Relaxed crystal structures

LiAu2Bi (Cmcm), relaxed in r2SCAN:
{"group": "Cmcm", "cell": {"a": 4.257, "b": 18.241, "c": 4.113}, "sites": [["Li", "4c", 0, 0.0522, 0.25], ["Au", "4c", 0, 0.4494, 0.25], ["Au", "4c", 0, 0.8441, 0.25], ["Bi", "4c", 0, 0.6805, 0.25]]}

LiPt2Zn (Fm-3m), relaxed in PBEsol:
{"group": "Fm-3m", "cell": {"a": 5.947}, "sites": [["Li", "4b", 0.5, 0.5, 0.5], ["Pt", "8c", 0.25, 0.25, 0.25], ["Zn", "4a", 0, 0, 0]]}

LiPt2Be (P-6m2), relaxed in r2SCAN:
{"group": "P-6m2", "cell": {"a": 2.804, "c": 7.656}, "sites": [["Li", "1f", "2/3", "1/3", 0.5], ["Pt", "2g", 0, 0, 0.2187], ["Be", "1c", "1/3", "2/3", 0]]}

LiPt2Be (P4/mmm), relaxed in r2SCAN:
{"group": "P4/mmm", "cell": {"a": 4.041, "c": 2.85}, "sites": [["Li", "1c", 0.5, 0.5, 0], ["Pt", "2e", 0, 0.5, 0.5], ["Be", "1a", 0, 0, 0]]}
